Relaxed point defects in KBa3ZnTa3N8 (P21/c)

Each is one defect in a periodic cell, named by the atoms that it adds and removes. Nearby atoms may have rearranged, and its site needn't be the most stable one. Unless it was free, the lattice is the bulk crystal's, which may come from another functional.

Ta in place of one Zn atom (Ba24K8N64Ta25Zn7, charge +3), loosely relaxed in r2SCAN:
128
Lattice="11.8592 0 0.001 0 11.9212 0 -0.2414 0 16.3683" pbc="T T T"
N 9.385 3.754 0.123
N 3.409 3.871 0.375
N 5.574 8.682 0.435
N 11.5 8.611 0.466
Ba 10.239 10.925 0.625
Ba 4.404 11.008 0.679
Ta 1.645 3.48 1.044
Zn 7.624 3.539 1.09
Ba 10.29 6.278 1.112
Ta 1.375 8.842 1.138
Ba 4.46 6.381 1.199
Ta 7.302 8.869 1.16
N 1.617 10.826 1.315
N 7.537 10.85 1.311
N 0.859 4.976 1.975
N 6.803 5.075 2.01
N 1.603 1.878 2.134
N 7.687 1.846 2.239
Ba 10.373 2.902 2.681
Ba 4.922 3.025 2.673
Ta 1.246 0.075 2.815
Ta 7.245 0.105 2.852
N 1.624 7.934 2.9
N 7.481 7.98 2.929
N 11.192 0.004 3.105
N 5.291 0.141 3.092
Ta 1.628 6.086 3.415
Ta 7.549 6.098 3.417
K 10.051 9.002 3.494
K 4.136 9.073 3.542
N 3.455 5.519 3.748
N 9.421 5.53 3.727
N 2.314 11.597 4.386
N 8.265 11.497 4.466
Ta 4.207 0.216 4.735
Ta 10.139 0.124 4.789
K 1.6 2.955 4.807
K 7.542 2.954 4.92
N 0.57 5.947 5.027
N 6.481 5.91 5.054
N 4.262 2.082 5.248
N 10.185 1.998 5.285
Ta 10.472 6.011 5.348
Ta 4.543 6.007 5.366
Ba 1.068 8.849 5.679
Ba 7.029 8.837 5.679
N 10.115 7.747 5.962
N 4.205 7.755 5.95
N 4.952 11.023 6.052
N 10.936 10.97 6.107
N 4.214 4.879 6.928
N 10.146 4.857 6.89
Zn 4.163 9.48 7.007
Zn 10.086 9.455 7.048
Ba 1.367 0.238 7.114
Ba 7.252 0.202 7.125
Ta 4.468 2.898 7.055
Ta 10.388 2.877 7.058
Ba 1.468 4.99 7.563
Ba 7.399 4.999 7.592
N 0.275 2.666 7.708
N 6.216 2.664 7.695
N 2.44 9.661 7.977
N 8.394 9.685 8.059
N 3.272 2.187 8.359
N 9.19 2.195 8.374
N 5.443 9.275 8.607
N 11.368 9.253 8.668
Ba 4.221 6.942 8.818
Ba 10.16 6.924 8.819
Zn 1.552 2.436 9.331
Zn 7.462 2.424 9.343
Ta 1.253 9.009 9.319
Ta 7.149 9.021 9.344
Ba 4.256 11.632 9.324
Ba 10.212 11.635 9.308
N 1.455 7.027 9.459
N 7.39 7.045 9.496
N 0.727 0.837 10.158
N 6.588 0.88 10.233
N 1.539 4.135 10.411
N 7.451 4.14 10.407
Ba 4.588 3.046 10.712
Ba 10.55 3.026 10.684
Ta 1.145 5.874 11.005
Ta 7.075 5.87 11.029
N 1.573 9.881 11.084
N 7.282 9.872 11.146
N 5.12 5.881 11.291
N 11.049 5.885 11.284
K 9.861 8.849 11.638
Ta 1.495 11.759 11.552
Ta 7.351 11.757 11.604
K 4.138 8.915 11.666
N 9.227 0.4 11.901
N 3.316 0.502 11.961
N 2.211 6.403 12.608
N 8.144 6.329 12.652
K 1.556 2.919 12.913
K 7.494 2.918 12.896
Ta 4.074 5.831 12.941
Ta 10.007 5.768 12.938
N 0.358 11.838 13.164
N 6.325 0.009 13.291
N 10.097 3.875 13.468
Ta 10.283 11.843 13.487
Ta 4.379 0 13.55
N 4.077 3.972 13.562
Ba 0.971 9.031 13.694
Ba 6.902 9.066 13.877
N 9.921 10.119 14.144
N 4.86 6.949 14.245
N 3.933 10.207 14.179
N 10.793 6.867 14.264
N 10.031 1.112 15.061
N 4.016 1.171 15.113
Ba 1.254 5.905 15.102
Ta 10.335 3.046 15.209
Ba 7.141 5.748 15.217
Zn 9.978 8.403 15.186
Zn 4.024 8.469 15.19
Ta 4.317 3.106 15.291
Ba 1.321 0.611 15.539
Ba 7.295 0.959 15.732
N 0.361 3.206 15.812
N 6.073 3.294 15.881
N 2.318 8.186 16.177
N 8.284 8.184 16.233

Ta in place of one Zn atom (Ba24K8N64Ta25Zn7, charge +2, atomic moments summing to 0.5 μB), loosely relaxed in r2SCAN:
128
Lattice="11.8592 0 0.001 0 11.9212 0 -0.2414 0 16.3683" pbc="T T T"
N 9.37 3.741 0.132
N 3.454 3.954 0.391
N 11.51 8.552 0.447
N 5.586 8.705 0.401
Ba 10.314 10.907 0.604
Ba 4.376 11.024 0.653
Ta 1.691 3.495 1.021
Zn 7.634 3.536 1.102
Ba 10.305 6.228 1.093
Ta 1.38 8.815 1.132
Ba 4.431 6.43 1.24
Ta 7.299 8.884 1.156
N 7.572 10.861 1.298
N 1.619 10.78 1.37
N 0.841 4.928 2.037
N 6.809 5.103 1.983
N 1.628 1.852 2.079
N 7.691 1.854 2.257
Ba 10.394 2.889 2.668
Ba 4.944 3.044 2.669
Ta 1.248 0.081 2.822
Ta 7.249 0.104 2.844
N 1.668 7.89 2.882
N 7.432 8.006 2.941
N 11.184 0.03 3.109
N 5.295 0.121 3.087
Ta 1.617 6.057 3.441
Ta 7.539 6.117 3.402
K 10.033 9.001 3.476
K 4.136 9.097 3.548
N 9.417 5.562 3.713
N 3.446 5.467 3.78
N 2.327 11.631 4.406
N 8.26 11.491 4.467
Ta 4.222 0.222 4.739
Ta 10.133 0.123 4.788
K 1.618 2.932 4.799
K 7.557 2.974 4.914
N 6.479 5.887 5.042
N 0.559 5.977 5.065
N 4.297 2.092 5.247
N 10.174 1.998 5.29
Ta 10.457 6.017 5.346
Ta 4.544 5.996 5.37
Ba 7.024 8.843 5.682
Ba 1.063 8.857 5.665
N 4.213 7.751 5.946
N 10.096 7.752 5.963
N 4.959 11.016 6.056
N 10.935 10.962 6.1
N 4.234 4.879 6.945
N 10.121 4.852 6.88
Zn 4.161 9.476 7.007
Ba 1.341 0.227 7.127
Ba 7.251 0.208 7.123
Ta 4.484 2.896 7.057
Ta 10.393 2.877 7.059
Zn 10.084 9.459 7.052
Ba 1.486 5 7.557
Ba 7.401 5.013 7.595
N 0.298 2.692 7.675
N 6.239 2.671 7.682
N 2.43 9.642 7.967
N 8.388 9.691 8.057
N 3.295 2.175 8.364
N 9.22 2.179 8.393
N 5.438 9.27 8.621
N 11.36 9.247 8.681
Ba 4.204 6.945 8.826
Ba 10.146 6.915 8.82
Zn 1.56 2.44 9.316
Zn 7.475 2.425 9.342
Ta 1.251 9.005 9.323
Ba 4.258 11.616 9.327
Ba 10.184 11.61 9.348
Ta 7.152 9.028 9.35
N 1.441 7.021 9.466
N 7.384 7.051 9.501
N 0.734 0.809 10.09
N 6.59 0.874 10.21
N 1.543 4.119 10.416
N 7.454 4.135 10.401
Ba 4.591 3.038 10.724
Ba 10.568 2.993 10.717
Ta 1.135 5.856 11.008
Ta 7.062 5.861 11.026
N 1.592 9.881 11.079
N 7.318 9.882 11.145
N 5.104 5.862 11.262
N 11.035 5.856 11.265
Ta 1.496 11.768 11.523
Ta 7.346 11.772 11.606
K 9.881 8.816 11.656
K 4.131 8.904 11.686
N 9.204 0.442 11.93
N 3.315 0.528 11.937
N 2.202 6.38 12.606
N 8.119 6.312 12.652
K 7.477 2.933 12.912
Ta 4.075 5.828 12.926
Ta 9.987 5.752 12.924
K 1.58 2.904 12.963
N 0.352 11.87 13.112
N 6.299 0.016 13.276
N 10.078 3.867 13.457
Ta 10.29 11.834 13.501
Ta 4.349 0.013 13.551
N 4.109 3.985 13.583
Ba 0.968 9.109 13.739
Ba 6.917 9.08 13.879
N 9.895 10.096 14.121
N 10.772 6.87 14.227
N 4.875 6.989 14.18
N 3.909 10.211 14.163
N 10.069 1.095 15.072
N 4.006 1.171 15.115
Ba 1.224 5.922 15.089
Ta 10.332 3.055 15.209
Ba 7.087 5.755 15.24
Zn 9.967 8.388 15.182
Zn 4.03 8.471 15.169
Ta 4.315 3.106 15.311
Ba 1.23 0.66 15.62
Ba 7.306 0.964 15.717
N 0.343 3.273 15.81
N 6.07 3.273 15.902
N 2.35 8.167 16.187
N 8.287 8.167 16.252
